Relaxed structures from a DFT study of N on O's site in amorphous In-Ga-Zn oxide (In:Ga:Zn = 10:1:1)

They can include metastable forms and reference structures, such as a clean host or a free molecule. Learned potentials proposed many of the starting structures, and made any amorphous part.

A periodic cell (Ga6In60NO104Zn6, charge +1), relaxed in r2SCAN:
177
Lattice="13.3636 0 0 0 13.3636 0 0 0 13.3636" pbc="T T T"
In 4.157 12.627 0.008
O 0.368 1.868 0.059
In 6.322 9.988 0.124
In 4.15 3.328 0.184
In 10.731 3.556 0.245
O 3.457 8.165 0.255
O 0.916 6.172 0.532
In 8.146 6.399 0.661
O 11.001 1.531 0.787
In 7.361 3.276 0.82
O 2.189 13.008 0.805
O 4.255 5.497 0.901
O 1.432 9.872 0.922
O 12.549 4.262 0.992
Zn 8.259 12.532 1.12
O 4.537 10.682 1.249
O 6.659 8.155 1.258
O 2.447 3.106 1.395
O 9.999 9.747 1.424
In 12.901 9.385 1.54
In 2.647 6.762 1.569
O 7.862 1.332 1.665
O 7.343 10.989 1.733
O 5.507 2.863 1.777
O 4.541 0.121 1.949
In 12.768 2.32 1.987
O 7.139 5.042 1.951
O 10.027 12.705 1.982
In 2.564 1.152 2.228
O 12.202 7.619 2.191
In 2.844 10.025 2.401
O 10.743 3.12 2.642
Zn 5.156 4.678 2.59
In 12.975 5.717 2.56
In 8.23 9.14 2.555
In 9.74 1.279 2.704
O 8.821 7.078 2.664
In 6.106 1.084 2.835
Zn 5.482 7.877 2.821
O 12.527 10.954 2.816
O 3.607 8.113 3.029
In 5.578 11.281 2.989
O 0.522 0.95 3.061
In 10.494 11.036 3.079
O 1.544 6.279 3.292
Zn 10.672 7.505 3.36
O 0.28 3.667 3.56
O 5.584 6.168 3.81
O 6.423 9.394 3.821
O 3.61 11.414 3.821
In 7.688 5.871 3.946
O 1.472 9.401 3.907
O 3.979 3.773 4.023
O 11.405 5.835 3.984
O 6.71 12.642 3.974
O 9.844 9.15 4.083
In 2.122 4.586 4.309
O 2.922 1.172 4.415
In 10.63 4.02 4.534
O 8.512 4.127 4.582
In 0.159 10.783 4.578
N 9.285 1.168 4.827
O 5.959 1.607 4.822
In 0.74 1.96 4.879
Ga 2.974 12.727 4.918
In 2.55 7.934 4.961
O 10.632 1.844 5.081
O 10.379 11.57 5.08
Ga 4.451 2.568 5.329
O 1.194 12.368 5.399
O 3.096 5.993 5.699
In 7.633 2.629 5.752
In 5.192 5.776 5.883
O 6.982 6.972 5.884
In 6.305 9.01 5.885
Ga 9.694 13.004 5.946
O 12.418 9.863 5.996
In 6.249 12.781 5.993
O 1.433 3.689 6.107
In 10.28 9.653 6.122
O 5.793 3.762 6.25
O 0.924 7.422 6.273
O 4.148 8.799 6.252
O 11.496 3.945 6.408
O 4.069 12.556 6.385
O 0.085 1.347 6.758
O 8.292 9.133 6.846
Ga 12.906 8.363 6.932
O 8.165 12.521 6.859
O 3.667 2.248 6.987
O 6.041 10.8 6.984
In 11.303 2.008 7.144
O 11.143 7.72 7.131
O 9.07 5.462 7.336
In 1.631 5.677 7.33
In 0.671 12.637 7.394
O 10.816 13.36 7.383
O 6.188 0.884 7.524
O 8.792 2.369 7.472
In 11.22 5.645 7.536
In 3.917 10.581 7.507
In 1.643 2.506 7.908
In 8.1 7.17 7.86
O 5.088 5.727 7.957
In 8.051 10.821 8.144
O 1.852 10.854 8.074
In 4.235 0.484 8.19
O 10.297 10.421 8.153
In 4.72 3.685 8.267
O 13.19 5.309 8.327
O 2.094 0.408 8.501
In 7.95 0.803 8.721
O 2.642 4.286 8.738
O 13.074 8.855 8.686
In 8.704 3.968 8.868
O 2.418 6.983 8.853
In 4.525 7.387 9.018
O 6.522 7.921 8.989
O 11.699 2.268 9.157
O 4.126 12.036 9.245
O 13.025 12.496 9.184
In 10.958 12.165 9.252
In 1.617 8.895 9.402
O 3.805 9.34 9.365
O 6.38 3.448 9.547
O 10.667 4.886 9.488
In 11.131 8.887 9.451
O 8.92 12.429 9.494
O 4.113 2.007 9.704
O 9.205 8.009 9.698
O 0.818 2.533 9.912
O 6.984 10.542 9.92
In 12.61 4.11 9.989
In 2.071 12.013 10.024
Zn 13.078 0.882 10.119
O 8.109 5.564 10.06
O 8.816 2.24 10.176
O 6.683 0.241 10.346
In 2.367 5.564 10.532
Ga 10.542 2.025 10.62
In 4.994 10.738 10.642
O 11.712 7.304 10.817
In 7.411 8.534 10.794
In 6.362 5.027 10.948
O 4.457 6.112 10.879
In 9.892 6.272 10.904
O 1.063 10.364 10.915
O 11.267 0.348 10.999
In 5.778 1.87 11.033
O 11 10.472 10.956
In 2.524 1.947 11.053
O 1.362 0.196 11.32
O 1.711 7.748 11.335
In 7.815 12.026 11.272
O 0.437 5.14 11.41
O 11.362 3.314 11.656
O 5.502 8.958 11.793
Zn 12.751 10.7 11.776
O 3.327 11.293 11.863
O 2.756 3.861 11.974
In 13.252 7.124 12.197
O 6.884 6.585 12.285
O 8.216 9.842 12.28
O 4.149 1.324 12.442
O 6.062 3.474 12.427
O 5.967 11.814 12.421
In 2.349 9.505 12.457
In 10.199 9.235 12.75
In 4.945 7.078 12.791
O 9.647 7.187 12.794
O 8.941 12.849 12.753
O 12.375 9.034 12.918
Ga 0.773 0.079 13.108
O 12.757 12.198 13.076
In 10.931 13.153 13.062
In 0.999 4.008 13.245
O 8.903 4.373 13.324

A periodic cell (Ga6In60NO104Zn6, charge +1), relaxed in HSE06:
177
Lattice="13.3636 0 0 0 13.3636 0 0 0 13.3636" pbc="T T T"
O 0.331 1.87 0.049
O 8.927 4.356 0.036
In 6.327 9.984 0.124
In 4.146 3.308 0.183
In 10.75 3.533 0.212
O 3.442 8.15 0.248
O 0.908 6.161 0.514
In 8.151 6.392 0.666
O 10.96 1.527 0.765
In 7.354 3.28 0.84
O 2.189 13.02 0.763
O 4.232 5.489 0.902
O 1.441 9.869 0.936
O 12.548 4.246 0.992
Zn 8.311 12.475 1.123
O 4.541 10.677 1.248
O 6.664 8.168 1.272
O 2.44 3.063 1.356
O 9.971 9.758 1.436
In 12.918 9.373 1.543
In 2.635 6.748 1.558
O 7.847 1.358 1.694
O 7.33 10.979 1.742
O 5.497 2.872 1.776
O 4.53 0.144 1.914
In 12.762 2.311 1.993
O 7.131 5.05 1.952
O 10.015 12.705 2.042
In 2.55 1.13 2.211
O 12.221 7.622 2.201
In 2.857 10.002 2.403
In 12.974 5.711 2.538
Zn 5.137 4.683 2.59
In 8.225 9.137 2.561
In 9.718 1.274 2.71
O 10.794 3.056 2.674
O 8.81 7.081 2.669
In 6.08 1.089 2.831
Zn 5.48 7.874 2.828
O 12.525 10.913 2.833
O 0.517 0.942 3.04
O 3.598 8.093 3.024
In 5.575 11.267 2.984
In 10.503 11.027 3.096
O 1.535 6.248 3.261
Zn 10.673 7.503 3.348
O 0.313 3.642 3.563
O 5.598 6.162 3.826
O 6.423 9.398 3.828
O 3.608 11.413 3.789
O 11.404 5.809 3.933
In 7.682 5.865 3.926
O 1.493 9.398 3.916
O 3.952 3.775 4.028
O 6.624 12.659 3.989
O 9.842 9.153 4.09
In 2.111 4.6 4.329
O 2.895 1.134 4.39
In 10.648 4.015 4.525
O 8.538 4.164 4.592
In 0.164 10.75 4.583
N 9.3 1.198 4.837
O 5.985 1.667 4.8
In 0.788 1.948 4.85
Ga 2.971 12.703 4.908
In 2.562 7.952 4.977
O 10.604 1.866 5.113
O 10.374 11.572 5.092
Ga 4.495 2.622 5.343
O 1.204 12.314 5.412
In 7.655 2.651 5.721
O 3.094 6.013 5.694
In 5.19 5.803 5.895
O 6.96 7.003 5.904
In 6.297 9.027 5.88
Ga 9.677 13.016 5.936
O 12.418 9.852 5.997
In 6.236 12.755 6.009
O 1.443 3.694 6.116
In 10.283 9.663 6.126
O 4.142 8.838 6.227
O 5.801 3.798 6.256
O 0.95 7.448 6.302
O 11.465 3.961 6.414
O 4.055 12.533 6.383
O 0.114 1.338 6.718
O 8.156 12.493 6.826
Ga 12.906 8.362 6.945
O 8.291 9.153 6.854
O 3.691 2.258 6.981
O 6.033 10.787 6.999
In 11.37 2.01 7.115
O 11.152 7.71 7.111
In 1.646 5.696 7.345
O 10.766 0.043 7.386
O 9.065 5.504 7.387
In 0.706 12.625 7.391
O 6.171 0.821 7.541
O 8.698 2.407 7.481
In 11.219 5.653 7.543
In 3.916 10.574 7.521
In 8.104 7.215 7.849
In 1.665 2.508 7.887
O 5.025 5.744 7.948
In 8.05 10.838 8.142
O 1.867 10.855 8.109
In 4.223 0.474 8.18
O 10.299 10.423 8.16
In 4.716 3.701 8.271
O 13.197 5.317 8.308
O 2.098 0.408 8.486
In 7.939 0.831 8.725
O 2.645 4.287 8.735
O 13.07 8.848 8.7
In 8.718 3.991 8.872
O 2.415 6.979 8.893
O 11.727 2.297 9.122
In 4.528 7.372 9.068
O 6.536 7.85 9.051
O 12.995 12.51 9.127
In 10.939 12.189 9.21
O 4.133 12.032 9.26
In 1.61 8.894 9.424
O 3.815 9.326 9.362
O 10.694 4.902 9.489
In 11.134 8.906 9.475
O 8.902 12.441 9.475
O 6.33 3.474 9.579
O 4.102 1.99 9.688
O 9.214 8.004 9.697
O 0.835 2.535 9.88
O 6.99 10.543 9.917
In 12.634 4.124 9.967
In 2.096 12.005 10.037
Zn 13.091 0.882 10.073
O 8.844 2.259 10.145
O 8.147 5.495 10.161
O 6.725 0.291 10.382
In 2.376 5.535 10.531
Ga 10.566 2.055 10.57
In 4.998 10.716 10.645
O 11.716 7.317 10.838
In 7.428 8.549 10.8
O 11.261 0.368 10.947
O 4.451 6.098 10.901
In 9.909 6.287 10.9
O 1.065 10.381 10.92
In 2.525 1.946 11.033
In 5.748 1.883 11.029
In 6.372 5.018 10.992
O 10.991 10.458 10.971
O 1.367 0.201 11.294
In 7.804 12.043 11.262
O 0.455 5.141 11.397
O 1.699 7.782 11.351
O 11.382 3.319 11.632
O 5.517 8.949 11.798
Zn 12.743 10.698 11.784
O 3.339 11.273 11.865
O 2.747 3.841 11.973
In 13.263 7.125 12.191
O 6.856 6.558 12.333
O 8.214 9.827 12.286
O 4.142 1.32 12.419
O 6.063 3.454 12.445
O 5.965 11.8 12.408
In 2.341 9.512 12.471
O 8.973 12.774 12.75
In 4.933 7.077 12.797
O 9.628 7.194 12.788
In 10.192 9.234 12.772
O 12.368 9.035 12.938
O 12.742 12.233 13.044
In 10.937 13.197 12.993
Ga 0.769 0.094 13.083
In 0.995 3.992 13.242
In 4.159 12.624 13.361

A periodic cell (Ga6In60NO104Zn6, net moment 1 μB), relaxed in r2SCAN:
177
Lattice="13.3636 0 0 0 13.3636 0 0 0 13.3636" pbc="T T T"
O 0.428 1.858 0.029
In 4.183 12.632 0.003
In 6.334 9.997 0.127
In 4.239 3.314 0.199
O 3.421 8.152 0.243
In 10.633 3.621 0.301
O 0.908 6.127 0.573
In 8.141 6.432 0.623
O 11.099 1.597 0.922
O 4.28 5.511 0.894
O 1.431 9.918 0.911
O 2.243 13.043 0.859
In 7.598 3.308 1.057
O 12.494 4.185 1.077
O 4.544 10.66 1.234
Zn 8.252 12.601 1.152
O 6.675 8.175 1.252
O 2.533 3.097 1.389
O 10.043 9.75 1.436
In 2.678 6.749 1.586
In 12.918 9.405 1.57
O 7.863 1.171 1.683
O 7.368 11.002 1.732
O 5.626 2.876 1.826
O 4.663 0.059 1.919
O 7.105 5.154 1.942
In 12.905 2.225 1.981
O 10.084 12.717 1.98
O 9.556 3.395 2.215
In 2.691 1.178 2.318
O 12.268 7.634 2.26
In 2.849 10.028 2.394
Zn 5.182 4.684 2.593
In 13.046 5.726 2.572
In 8.246 9.167 2.56
O 8.835 7.107 2.651
In 9.807 1.304 2.751
Zn 5.504 7.898 2.817
In 6.148 1.067 2.891
O 12.552 10.973 2.858
O 3.638 8.141 3.013
In 5.575 11.307 2.966
In 10.514 11.05 3.089
O 0.773 1.128 3.24
O 1.635 6.332 3.342
Zn 10.68 7.488 3.339
O 0.407 3.86 3.435
O 11.574 2.169 3.785
O 5.553 6.192 3.829
O 6.446 9.396 3.827
O 3.619 11.373 3.835
O 11.359 5.754 3.895
In 7.663 5.935 3.933
O 1.46 9.366 3.876
O 6.708 12.597 4.035
O 4.057 3.782 4.075
O 9.877 9.145 4.077
In 10.451 3.965 4.185
O 3.372 1.064 4.348
In 2.192 4.559 4.318
In 0.202 10.756 4.614
O 8.44 4.224 4.703
N 9.057 1.157 4.822
O 6.053 1.612 4.872
In 0.071 2.332 4.913
In 2.549 7.888 4.923
Ga 3.017 12.719 4.926
O 10.287 11.572 5.084
Ga 4.445 2.453 5.308
O 1.246 12.335 5.425
O 3.1 5.969 5.739
In 7.616 2.68 5.826
In 5.193 5.726 5.892
O 6.964 6.969 5.904
In 6.284 9.003 5.889
Ga 9.631 13.035 5.921
O 12.402 9.838 5.996
In 6.239 12.777 6.032
O 1.307 3.736 6.091
In 10.265 9.638 6.117
O 11.307 3.724 6.164
O 4.124 8.801 6.244
O 5.78 3.731 6.323
O 0.915 7.404 6.259
O 4.067 12.52 6.433
O 13.328 1.391 6.795
O 8.296 9.114 6.85
Ga 12.861 8.3 6.902
O 8.155 12.535 6.92
O 3.624 2.252 6.984
O 11.124 7.605 7.031
O 6.045 10.778 7.013
In 11.172 2 7.268
In 1.596 5.669 7.331
O 10.808 13.357 7.324
O 9.012 5.399 7.354
In 11.148 5.497 7.397
In 0.644 12.687 7.374
O 8.832 2.337 7.516
In 3.897 10.568 7.511
O 6.169 0.885 7.567
In 1.591 2.513 7.863
In 8.089 7.145 7.875
O 5.072 5.721 7.972
O 1.822 10.855 8.096
In 4.201 0.495 8.196
O 13.098 5.154 8.201
O 10.311 10.391 8.164
In 8.05 10.792 8.154
In 4.709 3.674 8.284
O 2.064 0.425 8.491
O 2.61 4.274 8.733
O 13.044 8.773 8.666
In 7.935 0.767 8.751
In 8.651 3.944 8.932
O 2.381 6.963 8.871
In 4.514 7.375 9.027
O 6.511 7.939 8.979
O 11.659 2.256 9.231
O 12.998 12.528 9.171
O 4.111 12.039 9.253
In 10.968 12.124 9.289
In 1.589 8.891 9.395
O 3.787 9.329 9.368
O 10.641 4.862 9.454
In 11.13 8.846 9.477
O 8.95 12.416 9.519
O 6.397 3.451 9.563
O 4.13 2.013 9.719
O 9.206 7.99 9.702
O 0.802 2.534 9.915
O 6.996 10.543 9.934
In 12.576 4.115 10.007
In 2.062 12.008 10.015
O 8.084 5.591 10.061
Zn 13.072 0.887 10.169
O 8.803 2.205 10.215
O 6.695 0.219 10.383
In 2.376 5.536 10.548
In 5 10.751 10.642
Ga 10.52 2.014 10.712
O 11.717 7.248 10.828
In 7.399 8.513 10.803
O 4.461 6.099 10.886
In 9.882 6.229 10.928
O 1.042 10.364 10.909
In 6.394 4.996 11.032
O 11.031 10.453 10.957
O 11.292 0.359 11.094
In 5.806 1.867 11.066
In 2.526 1.968 11.056
O 1.385 0.189 11.32
O 1.692 7.752 11.345
In 7.849 12.01 11.307
O 0.429 5.128 11.42
O 11.316 3.344 11.712
O 5.482 8.98 11.795
Zn 12.76 10.714 11.828
O 3.32 11.299 11.863
O 2.764 3.866 11.996
O 6.88 6.666 12.245
In 13.252 7.112 12.217
O 8.221 9.843 12.274
O 4.156 1.318 12.437
O 5.977 11.808 12.412
O 6.096 3.453 12.465
In 2.345 9.513 12.451
In 4.931 7.095 12.779
O 9.659 7.227 12.785
In 10.204 9.262 12.761
O 9.012 12.801 12.776
O 12.385 9.027 12.944
Ga 0.85 0.062 13.122
O 8.819 4.48 13.105
O 12.8 12.213 13.119
In 10.973 13.195 13.188
In 1.006 3.993 13.284

A periodic cell (Ga6In60NO104Zn6, net moment 1 μB), relaxed in HSE06:
177
Lattice="13.3636 0 0 0 13.3636 0 0 0 13.3636" pbc="T T T"
O 0.417 1.868 0.027
In 6.346 9.999 0.129
In 4.247 3.298 0.186
O 3.411 8.139 0.233
In 10.64 3.609 0.306
O 0.91 6.115 0.554
In 8.128 6.42 0.625
O 2.246 13.057 0.826
O 11.1 1.593 0.926
O 4.268 5.509 0.894
O 1.443 9.907 0.931
In 7.625 3.302 1.127
O 12.499 4.178 1.073
O 4.556 10.659 1.241
Zn 8.277 12.595 1.168
O 6.688 8.188 1.263
O 2.548 3.068 1.352
O 10.02 9.75 1.445
In 2.673 6.741 1.575
In 12.936 9.388 1.576
O 7.866 1.163 1.723
O 7.366 11 1.742
O 5.643 2.878 1.813
O 4.651 0.09 1.885
In 12.904 2.23 1.977
O 7.112 5.155 1.962
O 10.096 12.718 2.006
O 9.574 3.368 2.244
In 2.695 1.169 2.299
O 12.287 7.628 2.264
In 2.865 10.014 2.4
Zn 5.173 4.682 2.588
In 13.049 5.715 2.564
In 8.245 9.161 2.563
O 8.823 7.108 2.663
In 9.822 1.294 2.771
Zn 5.504 7.89 2.82
In 6.129 1.06 2.888
O 12.55 10.928 2.877
O 3.633 8.127 3.007
In 5.583 11.284 2.969
In 10.522 11.04 3.094
O 0.781 1.131 3.215
O 1.631 6.322 3.321
Zn 10.681 7.482 3.324
O 0.423 3.855 3.43
O 11.595 2.174 3.794
O 5.568 6.184 3.842
O 6.448 9.394 3.834
O 3.622 11.383 3.807
O 11.361 5.734 3.856
In 7.663 5.933 3.934
O 1.487 9.377 3.896
O 4.03 3.781 4.065
O 9.877 9.148 4.08
O 6.64 12.605 4.054
In 10.464 3.961 4.194
O 3.374 1.049 4.333
In 2.185 4.575 4.327
In 0.207 10.737 4.623
O 8.46 4.25 4.72
N 9.06 1.162 4.827
O 6.061 1.655 4.846
In 0.107 2.311 4.887
In 2.551 7.895 4.929
Ga 3.024 12.707 4.918
O 10.283 11.571 5.085
Ga 4.443 2.458 5.291
O 1.253 12.31 5.432
O 3.094 5.981 5.732
In 7.614 2.7 5.808
In 5.187 5.738 5.897
O 6.941 6.992 5.922
In 6.272 9.011 5.885
Ga 9.618 13.031 5.921
O 12.403 9.833 5.999
O 1.309 3.73 6.083
In 10.269 9.643 6.115
In 6.23 12.748 6.052
O 11.259 3.742 6.189
O 4.115 8.832 6.221
O 5.773 3.749 6.316
O 0.931 7.421 6.279
O 4.058 12.499 6.433
O 13.336 1.391 6.769
Ga 12.861 8.3 6.912
O 8.295 9.128 6.857
O 8.147 12.511 6.908
O 3.634 2.248 6.972
O 11.135 7.595 7.005
O 6.037 10.761 7.024
O 10.769 0.032 7.326
In 11.19 2.011 7.26
In 1.598 5.683 7.338
O 9.005 5.438 7.402
In 11.14 5.508 7.414
In 0.671 12.684 7.376
O 8.784 2.358 7.51
In 3.89 10.559 7.521
O 6.159 0.838 7.573
In 1.602 2.513 7.843
In 8.086 7.183 7.867
O 5.015 5.73 7.959
O 1.831 10.863 8.123
In 4.194 0.485 8.186
O 13.101 5.162 8.189
O 10.312 10.391 8.165
In 8.051 10.797 8.159
In 4.708 3.678 8.265
O 2.068 0.428 8.48
In 7.935 0.782 8.748
O 2.611 4.271 8.712
O 13.04 8.767 8.677
In 8.651 3.958 8.932
O 2.369 6.956 8.903
O 6.517 7.88 9.034
In 4.509 7.362 9.056
O 12.966 12.546 9.127
O 11.671 2.28 9.216
O 4.117 12.036 9.265
In 10.952 12.134 9.268
In 1.579 8.889 9.42
O 3.789 9.315 9.362
O 10.662 4.878 9.456
In 11.132 8.867 9.498
O 8.942 12.422 9.51
O 6.372 3.475 9.556
O 4.124 2.007 9.695
O 9.212 7.989 9.701
O 0.813 2.537 9.889
O 7.003 10.542 9.936
In 12.589 4.125 9.992
In 2.086 12.001 10.027
Zn 13.073 0.89 10.14
O 8.114 5.54 10.139
O 8.824 2.219 10.182
O 6.731 0.259 10.403
In 2.382 5.496 10.529
In 5.006 10.732 10.643
Ga 10.532 2.042 10.694
In 7.41 8.515 10.817
O 4.446 6.091 10.892
In 9.897 6.246 10.917
O 11.713 7.273 10.856
O 1.044 10.386 10.916
In 5.786 1.881 11.044
In 2.53 1.963 11.031
In 6.391 4.992 11.044
O 11.029 10.451 10.961
O 11.285 0.384 11.081
O 1.391 0.194 11.3
In 7.843 12.027 11.303
O 0.444 5.135 11.399
O 1.677 7.794 11.359
O 11.311 3.362 11.712
O 5.496 8.978 11.803
Zn 12.753 10.716 11.84
O 3.334 11.281 11.865
O 2.751 3.847 11.983
In 13.264 7.113 12.209
O 6.853 6.651 12.271
O 8.226 9.83 12.277
O 4.152 1.309 12.406
O 6.061 3.45 12.437
O 5.978 11.798 12.402
In 2.337 9.523 12.466
In 4.913 7.093 12.769
O 9.635 7.219 12.782
In 10.198 9.246 12.782
O 9.028 12.761 12.781
O 12.376 9.03 12.964
Ga 0.849 0.08 13.103
O 12.791 12.246 13.103
O 8.817 4.448 13.172
In 10.972 13.219 13.164
In 1.012 3.986 13.276
In 4.186 12.634 13.354

A periodic cell (Ga6In60NO104Zn6, charge -1), relaxed in r2SCAN:
177
Lattice="13.3636 0 0 0 13.3636 0 0 0 13.3636" pbc="T T T"
O 0.461 1.86 -0.001
In 6.343 9.996 0.129
In 4.261 3.312 0.204
O 3.422 8.157 0.241
In 10.649 3.592 0.308
O 0.924 6.134 0.571
In 8.154 6.427 0.622
O 2.251 13.029 0.847
O 11.115 1.588 0.927
O 4.288 5.519 0.901
O 1.425 9.909 0.914
In 7.64 3.297 1.102
O 12.518 4.184 1.058
O 4.552 10.659 1.236
Zn 8.281 12.611 1.187
O 6.686 8.179 1.253
O 2.56 3.092 1.38
O 10.073 9.76 1.437
In 2.685 6.761 1.592
In 12.908 9.396 1.578
O 7.885 1.157 1.717
O 7.383 10.998 1.732
O 5.651 2.875 1.84
O 4.669 0.075 1.905
O 7.12 5.16 1.945
In 12.943 2.213 1.951
O 10.104 12.734 2.012
O 9.561 3.368 2.227
In 2.722 1.17 2.306
O 12.291 7.624 2.292
In 2.846 10.039 2.39
Zn 5.208 4.69 2.591
In 13.056 5.702 2.584
O 8.85 7.121 2.642
In 8.269 9.174 2.558
Zn 5.517 7.902 2.815
In 6.164 1.05 2.904
In 9.827 1.291 2.877
O 12.564 10.97 2.867
O 3.653 8.16 3.01
In 5.58 11.285 2.972
In 10.527 11.058 3.106
O 0.817 1.113 3.217
O 0.5 3.865 3.402
O 1.652 6.352 3.353
Zn 10.694 7.459 3.362
O 11.689 2.236 3.703
O 5.566 6.204 3.828
O 6.463 9.39 3.832
O 3.611 11.392 3.82
O 11.346 5.704 3.865
In 7.68 5.958 3.93
O 1.472 9.368 3.881
O 6.698 12.573 4.036
O 4.11 3.808 4.104
O 9.9 9.137 4.082
In 10.439 3.905 4.234
O 3.395 1.081 4.348
In 2.237 4.575 4.322
In 0.219 10.757 4.62
O 8.436 4.269 4.725
O 6.068 1.581 4.889
In 0.109 2.34 4.883
In 2.564 7.892 4.923
Ga 3.025 12.739 4.922
N 9.295 1.339 4.968
O 10.25 11.584 5.089
Ga 4.487 2.458 5.324
O 1.255 12.342 5.423
O 3.126 5.982 5.748
In 7.703 2.625 5.782
In 5.223 5.688 5.885
O 6.965 6.979 5.912
In 6.286 9.008 5.895
Ga 9.626 13.097 5.894
O 12.408 9.855 6.004
In 6.257 12.796 6.035
O 1.319 3.757 6.087
In 10.267 9.664 6.121
O 11.342 3.763 6.184
O 4.125 8.819 6.236
O 5.823 3.702 6.334
O 0.924 7.416 6.261
O 4.072 12.521 6.426
O 13.331 1.399 6.763
Ga 12.864 8.307 6.902
O 8.3 9.128 6.853
O 8.165 12.557 6.932
O 3.625 2.258 6.982
O 11.129 7.612 7.02
O 6.049 10.785 7.015
In 11.066 1.978 7.169
In 1.602 5.673 7.327
O 10.835 13.307 7.35
O 9.024 5.413 7.381
In 11.158 5.504 7.413
In 0.61 12.716 7.355
In 3.895 10.577 7.505
O 6.152 0.864 7.601
O 8.798 2.355 7.585
In 1.581 2.517 7.847
In 8.101 7.16 7.869
O 5.078 5.71 7.967
O 1.818 10.846 8.083
In 4.185 0.492 8.194
O 13.111 5.187 8.224
O 10.314 10.388 8.175
In 8.052 10.814 8.154
In 4.72 3.662 8.282
O 2.052 0.428 8.471
O 2.612 4.271 8.732
O 13.047 8.769 8.668
In 7.923 0.771 8.776
O 2.391 6.964 8.865
In 8.647 3.953 8.958
In 4.521 7.369 9.017
O 6.517 7.934 8.979
O 11.626 2.257 9.163
O 13.024 12.509 9.182
O 4.093 12.038 9.255
In 10.969 12.15 9.257
In 1.597 8.893 9.385
O 3.796 9.325 9.361
O 10.645 4.872 9.475
In 11.134 8.856 9.485
O 8.948 12.417 9.536
O 6.387 3.455 9.583
O 4.124 2.008 9.721
O 9.211 7.992 9.707
O 0.792 2.53 9.904
O 6.995 10.543 9.934
In 12.574 4.099 9.995
In 2.035 12.006 9.991
Zn 13.057 0.894 10.14
O 8.084 5.594 10.088
O 8.787 2.212 10.265
O 6.693 0.214 10.41
In 2.378 5.534 10.539
In 4.996 10.751 10.638
Ga 10.525 2.019 10.677
O 11.721 7.261 10.835
In 7.401 8.514 10.8
O 4.463 6.105 10.885
In 9.889 6.236 10.938
O 1.039 10.358 10.907
In 6.39 4.997 11.046
O 11.028 10.449 10.97
O 11.295 0.36 11.072
In 5.803 1.871 11.07
In 2.521 1.971 11.057
O 1.393 0.187 11.305
O 1.698 7.751 11.338
In 7.854 12.005 11.319
O 0.434 5.126 11.413
O 11.336 3.322 11.706
O 5.486 8.98 11.795
Zn 12.759 10.715 11.829
O 3.32 11.293 11.862
O 2.776 3.87 11.99
In 13.261 7.108 12.215
O 6.881 6.668 12.255
O 8.222 9.839 12.275
O 4.157 1.318 12.438
In 2.339 9.514 12.449
O 5.978 11.801 12.412
O 6.1 3.454 12.472
In 4.931 7.1 12.78
O 9.665 7.238 12.79
In 10.211 9.273 12.759
O 9.029 12.762 12.797
O 12.395 9.021 12.95
Ga 0.864 0.056 13.106
O 8.841 4.477 13.123
O 12.804 12.22 13.11
In 10.979 13.213 13.181
In 1.024 4.004 13.279
In 4.189 12.629 13.359
